Relaxed structures: R-3m RbSmSe2(10-14) on R3m GeTe(11-20)

2 cells of RbSmSe2(10-14) on 3 of GeTe(11-20), with [1-210] along [1-10-1]; the film is strained by +1.7% and −4.5% in the plane and +0.9% along its normal. The learned potential PET-MAD placed the film on the substrate, for up to three pairs of terminations. DFT then relaxed up to 6 Å on each side of the interface, with the rest of the substrate held and the rest of the film rigid, and the same atoms of each slab alone.

The interface (33 Ge, 12 Rb, 24 Se, 12 Sm and 33 Te atoms), relaxed in r2SCAN+rVV10:
114
Lattice="4.3195 0 0 0.843 18.0058 0 0 0 53.76" pbc="T T F"
Te 4.105 2.761 6.928
Te 4.386 8.762 6.928
Te 4.667 14.764 6.928
Ge 4.02 0.068 7.198
Ge 4.301 6.07 7.198
Ge 4.582 12.072 7.198
Ge 2.08 2.937 8.809
Ge 2.361 8.939 8.809
Ge 2.642 14.941 8.809
Te 2.084 5.783 9.002
Te 2.365 11.785 9.002
Te 2.646 17.787 9.002
Te 4.142 2.795 11.195
Te 4.423 8.796 11.195
Te 4.704 14.798 11.195
Ge 4.233 0.078 11.274
Ge 4.514 6.08 11.274
Ge 4.795 12.082 11.274
Ge 2.281 2.988 13.258
Te 2.133 5.795 13.258
Ge 2.562 8.99 13.258
Te 2.414 11.797 13.258
Ge 2.843 14.992 13.258
Te 2.695 17.799 13.258
Te 4.152 2.794 15.347
Ge 4.582 5.989 15.347
Te 4.433 8.796 15.347
Ge 4.863 11.991 15.347
Te 4.714 14.798 15.347
Ge 5.144 17.993 15.347
Ge 2.281 2.988 17.435
Te 2.133 5.795 17.435
Ge 2.562 8.99 17.435
Te 2.414 11.797 17.435
Ge 2.843 14.992 17.435
Te 2.695 17.799 17.435
Te 4.152 2.794 19.523
Ge 4.582 5.989 19.523
Te 4.433 8.796 19.523
Ge 4.863 11.991 19.523
Te 4.714 14.798 19.523
Ge 5.144 17.993 19.523
Ge 2.281 2.988 21.612
Te 2.133 5.795 21.612
Ge 2.562 8.99 21.612
Te 2.414 11.797 21.612
Ge 2.843 14.992 21.612
Te 2.695 17.799 21.612
Ge 4.205 0.084 23.557
Ge 4.509 6.079 23.606
Te 4.121 2.795 23.672
Te 4.413 8.789 23.666
Te 4.698 14.791 23.704
Ge 4.861 12.033 23.751
Te 2.678 17.805 25.748
Ge 2.068 2.942 25.915
Ge 2.367 9.033 25.862
Te 2.427 11.844 25.908
Ge 2.751 14.919 25.86
Te 2.055 5.806 25.977
Ge 4.058 0.102 27.525
Te 4.091 2.758 27.747
Te 4.362 8.829 27.724
Ge 4.297 6.194 27.789
Te 4.684 14.865 27.819
Ge 0.635 12.188 28.069
Se 1.984 12.503 30.378
Rb 3.576 0.948 30.928
Se 1.631 3.522 30.881
Rb 3.937 9.879 30.993
Sm 4.206 14.488 30.988
Sm 3.814 5.345 31.122
Se 1.698 7.348 31.203
Se 2.086 16.372 31.2
Se 4.221 14.294 33.857
Se 3.827 5.355 33.986
Rb 1.491 2.784 34.15
Sm 1.704 7.314 34.112
Rb 1.893 11.751 34.066
Sm 2.115 16.301 34.129
Se 3.471 0.211 34.33
Se 3.91 9.266 34.343
Se 1.706 7.279 37.074
Se 2.127 16.281 37.074
Sm 3.492 0.144 37.278
Rb 3.703 4.648 37.28
Sm 3.913 9.147 37.278
Rb 4.125 13.651 37.28
Se 1.38 2.016 37.486
Se 1.801 11.019 37.486
Se 3.533 0.178 40.249
Se 3.955 9.18 40.249
Sm 1.421 2.046 40.454
Rb 1.632 6.55 40.456
Sm 1.842 11.049 40.454
Rb 2.054 15.553 40.456
Se 3.629 3.918 40.662
Se 4.05 12.921 40.662
Se 1.429 1.964 43.353
Se 1.85 10.967 43.353
Sm 3.63 3.833 43.568
Rb 3.858 8.419 43.598
Sm 4.052 12.836 43.568
Rb 4.279 17.422 43.598
Se 1.519 5.795 43.679
Se 1.941 14.798 43.679
Se 3.649 3.879 46.438
Sm 1.54 5.844 46.428
Se 4.071 12.882 46.438
Sm 1.962 14.847 46.428
Rb 1.337 1.272 46.944
Se 3.729 7.593 46.929
Rb 1.759 10.275 46.944
Se 4.151 16.596 46.929

The strained slab of R-3m RbSmSe2(10-14) alone (12 Rb, 24 Se and 12 Sm atoms), relaxed in r2SCAN+rVV10:
48
Lattice="4.3195 0 0 0.843 18.0058 0 0 0 30.24" pbc="T T F"
Rb 3.616 0.822 6.974
Se 1.636 3.443 6.994
Rb 4.038 9.825 6.965
Se 2.058 12.446 6.993
Sm 3.823 5.253 7.47
Se 1.714 7.257 7.451
Sm 4.245 14.256 7.47
Se 2.136 16.259 7.451
Se 3.84 5.298 10.269
Se 4.262 14.3 10.269
Rb 1.505 2.72 10.366
Sm 1.73 7.303 10.374
Rb 1.926 11.722 10.366
Sm 2.152 16.305 10.374
Se 3.509 0.212 10.574
Se 3.93 9.215 10.574
Se 1.733 7.232 13.332
Se 2.154 16.235 13.332
Sm 3.518 0.098 13.536
Rb 3.73 4.601 13.538
Sm 3.94 9.101 13.536
Rb 4.151 13.604 13.538
Se 1.407 1.969 13.745
Se 1.828 10.972 13.745
Se 3.56 0.131 16.507
Se 3.981 9.134 16.507
Sm 1.448 2 16.712
Rb 1.659 6.503 16.714
Sm 1.869 11.003 16.712
Rb 2.08 15.506 16.714
Se 3.655 3.871 16.92
Se 4.077 12.874 16.92
Se 1.455 1.917 19.611
Se 1.877 10.92 19.611
Sm 3.657 3.786 19.826
Sm 4.078 12.789 19.826
Se 1.546 5.749 19.937
Rb 3.885 8.373 19.856
Se 1.967 14.751 19.937
Rb 4.306 17.376 19.856
Se 3.676 3.833 22.696
Sm 1.567 5.798 22.686
Se 4.098 12.836 22.696
Sm 1.988 14.8 22.686
Rb 1.364 1.225 23.202
Se 3.756 7.547 23.187
Rb 1.785 10.228 23.202
Se 4.178 16.55 23.187
